Relaxed structures: amorphous La65Hf35 oxynitride with 22% N

A learned potential made each cell by melting and quenching, and DFT then relaxed it at 0 K.

A cell of the glass, with its volume free (Hf14La25N13O46), relaxed in r2SCAN+rVV10:
98
Lattice="11.5517 0 0 0 11.5517 0 0 0 11.5517" pbc="T T T"
O 7.066 0.895 0.04
La 9.676 1.804 0.074
O 2.198 2.468 0.168
Hf 2.539 7.685 0.256
La 0.293 10.35 0.454
La 7.482 4.733 0.56
O 6.735 9.465 0.629
La 0.807 4.445 0.953
O 9.419 6.409 1.007
Hf 7.867 7.78 0.999
O 2.494 9.72 1.147
O 9.423 11.264 1.112
O 5.486 3.615 1.281
O 6.251 6.591 1.504
O 0.31 7.787 1.593
O 8.388 2.867 1.87
La 6.4 1.558 2.244
O 11.016 2.29 2.195
O 3.261 7.267 2.224
La 5.257 8.696 2.441
O 5.063 11.177 2.379
La 2.003 1.8 2.658
N 2.479 4.109 2.705
La 4.415 5.297 2.729
O 11.233 4.995 3.046
O 0.773 11.184 2.983
N 7.771 8.362 3.117
Hf 9.723 3.709 3.201
La 10.141 7.113 3.232
O 8.448 5.253 3.332
La 10.14 0.141 3.503
La 1.834 8.947 3.469
O 4.015 9.045 4.399
O 7.829 11.293 4.426
O 3.395 1.233 4.48
O 6.055 2.123 4.474
O 10.157 9.529 4.464
La 1.472 5.049 4.713
N 0.526 7.207 4.718
Hf 8.12 9.297 4.949
La 5.062 11.211 4.915
O 0.98 2.729 5.034
O 4.06 5.412 5.077
N 9.383 3.433 5.159
La 7.933 5.432 5.616
O 10.669 0.763 5.795
O 9.135 7.54 5.827
O 1.192 9.729 5.847
La 1.651 0.47 5.888
La 4.435 3.166 5.862
Hf 11.198 8.483 5.941
O 6.294 9.327 5.955
La 7.786 1.724 6.069
Hf 10.915 2.822 6.336
La 4.554 7.575 6.346
N 6.474 3.828 6.868
O 3.635 10.97 6.936
O 8.518 9.924 7.167
N 6.184 0.654 7.413
O 2.65 7.369 7.523
O 3.065 2.137 7.598
N 0.095 4.284 7.656
O 6.564 6.748 7.802
O 8.71 5.296 7.948
O 11.24 8.253 7.923
Hf 6.571 10.141 7.927
O 0.92 0.074 8.041
N 9.767 2.213 7.986
La 10.203 11.409 8.064
O 4.963 8.857 8.301
Hf 4.261 0.703 8.385
La 2.115 9.521 8.419
La 8.95 7.621 8.533
Hf 6.804 4.768 8.593
La 1.17 6.182 8.818
Hf 10.015 4.042 8.961
O 7.303 9.097 9.529
O 8.478 0.157 9.613
La 1.274 1.864 9.572
O 5.019 2.287 9.648
O 5.719 11.199 9.65
Hf 6.912 1.553 9.654
O 5.211 5.486 9.721
Hf 5.71 7.558 9.762
O 2.98 11.5 9.809
O 10.526 6.099 9.859
N 7.838 3.446 9.982
O 11.312 0.441 10.535
N 1.002 8.427 10.51
O 11.074 3.405 10.63
O 7.428 6.76 10.66
La 3.992 3.918 11.005
N 2.21 5.694 11.095
N 4.307 8.311 11.051
Hf 8.123 10.466 11.169
N 9.49 8.892 11.283
Hf 10.865 7.436 11.352
La 4.392 10.673 11.508

A cell of the glass, with its volume free (Hf14La25N13O46), relaxed in r2SCAN+rVV10:
98
Lattice="11.5932 0 0 0 11.5932 0 0 0 11.5932" pbc="T T T"
La 2.523 5.158 0.028
O 3.416 2.963 0.103
O 8.986 5.273 0.098
Hf 4.418 7.585 0.071
N 3.018 9.418 0.147
Hf 4.808 1.456 0.156
O 9.132 2.074 0.732
La 9.816 7.471 0.77
O 7.709 10.772 0.902
La 10.549 3.773 1.016
La 6.353 4.284 1.206
O 0.38 10.533 1.329
O 3.212 0.614 1.353
Hf 1.621 8.524 1.416
O 5.563 8.763 1.38
Hf 4.109 10.421 1.62
O 1.18 4.28 1.709
N 2.885 6.921 1.684
La 9.741 0.061 1.751
O 5.586 2.034 1.985
O 7.295 6.192 2.462
O 0.102 7.621 2.547
O 9.362 9.065 2.456
O 11.56 1.739 2.594
La 2.95 2.755 2.646
O 4.402 4.508 2.787
O 2.741 9.659 2.943
La 7.17 9.608 2.984
O 10.082 4.58 3.254
O 5.32 11.154 3.348
La 1.212 11.431 3.417
La 1.378 5.836 3.463
La 4.859 6.606 3.499
N 8.184 0.231 3.581
Hf 6.557 1.321 3.689
O 7.355 3.333 3.857
Hf 8.204 5.259 3.875
O 2.768 1.141 4.345
La 10.547 8.77 4.337
O 5.836 8.464 4.528
La 11.134 2.822 4.601
O 1.691 3.786 4.644
O 10.726 11.325 4.733
O 9.104 6.752 5.035
O 6.65 5.647 5.152
O 0.168 6.925 5.22
O 3.217 7.094 5.29
La 4.039 9.979 5.325
O 1.236 9.512 5.474
Hf 8.912 0.118 5.553
O 6.752 0.967 5.736
O 9.264 2.155 5.869
O 8.629 9.689 5.922
La 7.141 7.659 6.302
La 2.786 2.418 6.404
Hf 1.71 7.748 6.383
La 7.041 3.547 6.481
Hf 10.433 6.259 6.654
O 0.508 1.772 6.86
N 3.346 0.034 7.052
O 5.059 2.692 7.243
N 10.479 4.354 7.153
O 5.405 9.307 7.164
La 0.903 11.021 7.317
O 9.702 0.217 7.663
La 5.574 0.379 7.698
Hf 10.062 2.337 7.783
N 0.59 6.535 7.77
O 9.106 7.19 7.86
N 6.341 5.527 8.133
N 2.391 8.674 8.07
La 4.58 7.262 8.385
N 8.26 2.915 8.597
Hf 0.559 4.578 8.634
La 9.162 9.632 8.637
N 2.43 3.785 8.743
O 11.41 9.357 8.945
La 4.916 3.851 9.347
La 8.276 5.411 9.384
O 11.263 2.843 9.485
Hf 1.108 7.629 9.468
O 7.203 10.878 9.476
La 3.684 10.323 9.638
O 4.161 1.22 9.763
O 1.466 11.352 9.752
N 5.344 8.552 10.111
La 1.859 1.969 10.155
O 2.929 7.007 10.163
O 0.464 5.573 10.341
La 8.231 1.313 10.391
O 8.421 8.45 10.685
O 10.031 11.146 10.774
Hf 0.179 10.281 10.884
O 6.275 2.642 10.971
Hf 6.829 9.667 11.061
N 0.283 8.257 11.341
N 5.082 5.614 11.352
O 5.253 11.103 11.564

A cell of the glass, with its volume free (Hf13La27N13O47), relaxed in r2SCAN+rVV10:
100
Lattice="11.7568 0 0 0 11.7568 0 0 0 11.7568" pbc="T T T"
O 6.689 1.477 0.044
La 5.57 11.114 0.205
O 0.422 7.624 0.442
O 9.987 9.099 0.465
La 5.926 6.339 0.839
O 0.666 1.702 0.851
O 3.353 3.153 1.115
N 2.166 10.906 1.096
La 10.331 6.424 1.152
O 7.723 10.92 1.24
La 11.448 11.083 1.173
Hf 8.36 1.022 1.321
Hf 5.453 2.899 1.33
O 3.682 6.701 1.284
O 5.874 8.851 1.253
Hf 2.725 1.14 1.447
O 10.283 3.973 1.367
N 4.729 0.92 1.879
O 7.972 6.694 1.908
La 3.465 9.07 1.97
O 7.32 2.451 2.375
O 5.588 4.589 2.471
O 9.91 0.908 2.588
La 7.715 9.028 2.75
La 11.735 2.73 3.056
La 8.393 4.34 3.129
La 3.322 5.462 3.232
O 2.199 1.282 3.462
O 10.429 6.642 3.527
O 2.381 7.759 3.575
N 11.729 10.598 3.557
O 3.328 10.596 3.942
O 1.714 4.049 4.074
La 0.189 8.365 4.069
La 5.065 0.605 4.166
O 6.008 8.765 4.255
O 7.259 11.383 4.313
O 10.316 3.688 4.583
Hf 1.542 11.386 4.62
La 9.675 11.631 4.874
O 4.353 6.333 5.093
O 8.673 9.15 5.141
O 0.17 1.228 5.322
O 7.84 4.649 5.299
La 3.789 8.762 5.419
La 2.357 2.637 5.769
La 10.378 5.834 5.783
La 6.699 6.636 5.813
Hf 6.806 9.998 5.798
O 4.727 2.31 5.901
O 1.483 9.641 5.939
O 5.134 11.062 6.165
O 11.059 8.11 6.295
O 2.435 0.472 6.492
O 8.836 1.519 6.617
La 6.843 3.146 6.849
N 0.979 6.006 6.762
La 10.7 2.618 6.877
O 5.809 8.541 6.934
O 10.543 10.798 6.966
La 3.478 5.442 7.09
Hf 9.426 8.897 7.254
N 5.799 5.272 7.418
N 8.738 6.903 7.38
Hf 1.065 7.88 7.361
O 7.938 10.361 7.361
O 3.094 7.805 7.456
La 4.532 0.562 7.967
O 1.825 3.56 7.987
La 0.737 11.345 7.971
N 10.531 4.601 8.319
O 6.848 1.128 8.707
Hf 0.638 5.157 8.684
La 8.98 0.06 8.814
O 11.101 1.376 8.836
O 3.219 10.617 8.848
O 4.957 2.893 8.951
Hf 8.97 5.699 9.003
La 4.782 8.592 9.023
N 7.691 4.068 9.244
N 0.587 7.302 9.258
N 9.653 9.316 9.287
Hf 5.71 5.242 9.441
N 3.701 5.665 9.521
O 6.31 10.115 10.025
Hf 6.638 2.577 10.104
O 6.465 6.964 10.192
N 0.508 10.399 10.365
La 3.141 3.336 10.458
Hf 11.219 8.645 10.482
O 0.996 4.549 10.652
O 9.516 6.691 10.674
Hf 2.44 10.693 10.802
O 3.262 0.874 10.924
La 8.031 8.752 10.874
La 11.036 2.778 11.055
La 2.269 6.779 11.134
O 3.469 8.982 11.141
N 5.61 4.013 11.331
O 9.451 1.103 11.405

A cell of the glass, with its volume free (Hf14La25N13O46), relaxed in r2SCAN+rVV10:
98
Lattice="11.5608 0 0 0 11.5608 0 0 0 11.5608" pbc="T T T"
O 7.011 7.905 0.21
La 9.415 8.707 0.24
O 2.105 11.166 0.312
La 10.856 1.021 0.571
La 7.638 5.662 0.59
O 11.06 10.218 0.657
N 6.171 10.669 0.939
O 0.043 3.87 1.307
O 3.075 2.163 1.366
O 4.152 6.595 1.456
O 8.801 0.907 1.736
O 9.73 6.527 1.749
La 4.109 11.498 1.658
O 8.714 3.91 1.765
La 4.76 3.965 1.773
N 6.223 1.706 2.346
La 5.717 8.169 2.4
O 8.289 9.307 2.398
La 0.942 10.095 2.508
Hf 7.401 11.071 2.497
O 0.356 0.833 2.627
Hf 10.371 4.763 2.685
O 6.493 5.759 2.679
La 1.589 2.849 3.026
Hf 8.283 2.525 3.111
N 3.361 9.389 3.057
La 2.323 6.68 3.356
O 0.404 8.009 3.434
N 3.429 4.271 3.598
O 0.513 5.059 3.754
La 9.563 8.068 3.863
O 3.721 0.742 3.985
N 10.104 2.983 4.018
N 5.891 10.692 4.004
O 10.668 10.205 4.109
Hf 5.707 1.21 4.224
O 7.972 0.859 4.477
O 7.051 3.541 4.455
Hf 7.216 5.653 4.511
O 9.237 5.7 4.497
O 7.103 7.693 4.459
Hf 3.784 10.394 4.738
La 10.535 0.696 4.973
O 2.467 7.488 5.505
La 4.166 4.099 5.732
O 2.057 10.875 5.745
La 0.445 8.919 5.829
La 11.197 4.505 5.919
O 5.36 2.005 6.07
O 5.895 5.656 6.062
La 7.008 9.626 6.112
O 9.289 8.796 6.407
La 7.776 2.325 6.634
N 2.01 4.703 6.586
O 4.649 9.966 6.614
O 11.518 6.733 6.782
O 11.244 10.815 6.896
N 9.701 1.445 7.306
Hf 2.053 6.657 7.335
N 1.109 2.033 7.404
Hf 1.37 0.04 7.585
N 7.118 11.385 7.731
O 7.935 5.413 7.834
Hf 6.042 6.47 7.941
La 5.051 0.756 7.992
N 4.049 7.063 8.001
La 9.579 7.167 8.043
N 1.692 8.766 8.075
O 6.997 8.165 8.221
Hf 3.641 9.082 8.194
O 3.964 3.172 8.341
Hf 2.042 3.706 8.33
N 10.49 4.209 8.362
La 9.404 10.808 8.447
Hf 10.941 2.187 8.704
O 3.034 11.255 8.741
O 7.002 2.95 8.817
O 1.782 5.579 9.189
Hf 8.71 4.171 9.275
O 0.156 0.266 9.468
O 10.331 8.69 9.646
O 5.819 5.608 9.737
Hf 5.317 3.639 9.906
O 0.963 3.036 10.074
O 4 8.991 10.188
O 9.486 2.379 10.326
O 5.066 1.51 10.37
O 9.267 5.721 10.433
La 1.094 9.453 10.4
La 6.342 9.567 10.391
La 2.652 1.534 10.736
O 8.438 10.73 10.651
La 3.514 6.613 10.758
La 0.102 5.227 10.876
O 3.759 4.161 11.044
La 7.318 1.365 11.295
O 1.276 7.273 11.394
O 6.623 3.642 11.459

A cell of the glass, with its volume free (Hf14La25N13O46), relaxed in r2SCAN+rVV10:
98
Lattice="11.6668 0 0 0 11.6668 0 0 0 11.6668" pbc="T T T"
O 10.531 0.675 0.221
O 4.105 3.48 0.203
N 1.856 10.925 0.174
La 11.112 9.927 0.361
N 3.956 8.709 0.494
La 3.625 1.298 0.55
La 8.178 0.942 0.694
Hf 5.787 10.184 1.207
O 6.082 5.37 1.424
O 3.12 6.078 1.406
La 11.167 6.197 1.359
Hf 5.138 7.16 1.537
O 1.312 8.164 1.488
N 6.711 8.412 1.611
La 0.372 1.534 1.727
O 9.88 8.412 1.702
O 0.533 3.939 1.84
Hf 2.518 9.857 1.807
O 6.659 2.503 1.908
La 4.138 4.136 2.481
O 6.845 11.345 2.533
La 7.834 4.311 2.687
O 4.282 10.469 2.753
O 3.739 1.845 2.93
O 1.387 11.235 2.886
Hf 2.278 6.951 3.093
La 8.323 9.491 3.21
O 10.039 11.187 3.155
O 10.063 4.949 3.281
N 4.443 7.245 3.432
Hf 0.349 4.223 3.792
O 2.352 8.915 3.771
La 5.973 1.41 3.912
O 2.387 4.954 3.974
N 0.439 6.778 3.957
La 0.023 9.441 4.046
N 0.337 2.189 4.143
O 8.344 2.428 4.208
O 6.057 3.986 4.392
Hf 4.284 9.196 4.509
La 2.245 0.85 4.725
O 6.273 8.99 4.88
La 10.086 0.926 5.03
O 9.636 8.761 4.992
La 5.618 6.279 5.296
La 10.159 6.592 5.458
N 8.007 5.556 5.77
O 3.759 10.706 5.821
Hf 7.803 3.523 5.858
O 0.014 4.598 5.858
O 0.464 10.81 5.938
O 3.59 7.896 6.01
O 3.818 1.972 6.121
La 1.992 5.967 6.32
O 6.497 1.991 6.366
O 8.733 11.09 6.436
O 4.103 5.066 6.651
O 9.513 2.785 6.778
La 7.237 9.368 6.902
Hf 4.958 3.352 7.119
O 0.456 7.872 7.106
La 2.302 9.302 7.347
O 6.194 7.094 7.405
Hf 11.169 3.865 7.618
O 8.967 7.733 7.607
La 10.44 9.864 7.664
O 6.894 4.096 7.779
La 4.271 0.459 7.874
Hf 7.952 5.978 7.926
O 1.01 5.151 8.265
O 9.83 5.17 8.312
O 6.569 11.444 8.268
La 8.239 1.401 8.39
O 10.184 0.3 8.654
O 0.57 2.583 8.654
N 4.373 2.743 8.914
N 4.563 9.363 8.929
O 2.343 11.204 8.893
Hf 5.378 7.422 9.194
La 11.323 6.908 9.405
O 7.038 8.677 9.489
O 7.006 6.123 9.791
La 0.426 0.687 9.883
O 1.943 8.413 9.899
Hf 6.246 10.448 9.933
La 2.324 3.939 9.996
N 10.505 9.091 10.062
N 4.075 6.137 10.166
O 7.557 2.2 10.5
Hf 3.184 10.013 10.46
La 5.976 4.025 10.553
O 1.07 5.89 11.067
N 4.79 11.231 11.174
O 1.624 2.13 11.341
O 9.821 6.241 11.278
Hf 2.671 7.076 11.272
La 8.361 8.005 11.315
N 7.499 10.542 11.572

A cell of the glass, with its volume free (Hf14La25N13O46), relaxed in r2SCAN+rVV10:
98
Lattice="11.6657 0 0 0 11.6657 0 0 0 11.6657" pbc="T T T"
O 3.842 4.338 0.148
N 8.04 10.126 0.174
Hf 9.103 0.201 0.257
N 10.701 7.518 0.296
O 7.665 1.722 0.415
O 1.035 4.326 0.407
La 0.96 9.279 0.583
O 3.766 10.289 0.593
O 10.797 1.858 0.699
La 2.751 2.306 0.741
N 10.032 4.664 0.722
La 5.877 11.595 0.952
Hf 8.865 6.381 1.066
O 7.311 4.94 1.205
O 1.192 11.591 1.248
O 4.487 7.4 1.403
La 2.739 5.83 1.585
O 7.316 7.663 1.611
O 4.807 1.932 1.717
Hf 11.437 3.867 1.992
O 9.493 0.106 2.332
Hf 11.45 0.751 2.332
La 8.195 2.995 2.284
O 1.791 7.887 2.408
O 6.017 10.019 2.548
O 1.194 2.381 2.553
La 8.726 9.349 2.613
La 3.743 9.263 2.775
O 11.159 9.372 2.915
O 0.652 5.381 2.951
La 5.968 6.308 3.035
N 9.464 6.838 3.034
Hf 11.479 7.329 3.073
O 10.238 2.764 3.307
O 3.654 5.254 3.656
O 7.12 0.762 3.781
O 6.675 4.04 3.783
La 5.304 2.104 4.222
O 0.002 0.504 4.323
O 4.92 8.091 4.371
O 3.927 11.488 4.587
La 1.864 1.956 4.85
La 6.321 10.301 4.808
La 9.206 1.044 5.07
O 7.184 6.419 5.096
N 11.465 7.331 5.064
N 8.437 8.976 5.083
Hf 9.325 6.974 5.189
La 2.061 5.862 5.292
La 0.008 9.938 5.312
Hf 7.422 4.484 5.647
O 7.171 2.481 5.868
O 9.329 4.906 5.916
O 1.231 3.766 6.09
O 4.157 2.261 6.234
O 2.045 9.457 6.453
Hf 3.328 10.984 6.491
O 1.752 0.612 6.62
La 5.262 7.306 6.593
O 4.954 9.702 6.592
N 10.008 10.899 6.567
Hf 8.607 9.179 7.205
O 9.582 2.021 7.27
O 6.374 4.931 7.253
O 9.367 7.35 7.261
La 11.031 3.87 7.405
N 3.102 6.428 7.352
N 7.306 11.403 7.575
La 6.181 2.278 7.909
Hf 9.218 0.217 8.168
N 6.884 8.419 8.168
La 2.72 2.076 8.293
N 4.093 11.645 8.307
Hf 5.834 10.24 8.412
La 1.882 8.282 8.514
La 7.879 6.103 8.838
O 9.568 9.779 9
O 0.433 2.596 9.073
O 4.524 3.294 9.253
O 4.023 8.852 9.334
O 7.612 3.654 9.541
O 10.554 5.235 9.453
La 3.687 5.517 9.486
N 1.545 10.065 10.049
N 9.638 0.834 10.059
O 5.778 6.057 10.209
Hf 3.48 10.72 10.225
La 0.354 0.441 10.369
La 9.678 3.106 10.442
O 5.671 10.675 10.416
O 2.737 1.014 10.533
O 1.642 6.667 10.533
O 8.276 7.291 10.828
Hf 9.422 9.023 10.823
Hf 11.553 5.817 11.086
La 5.999 3.796 11.291
La 5.966 8.216 11.363
O 10.681 10.465 11.644
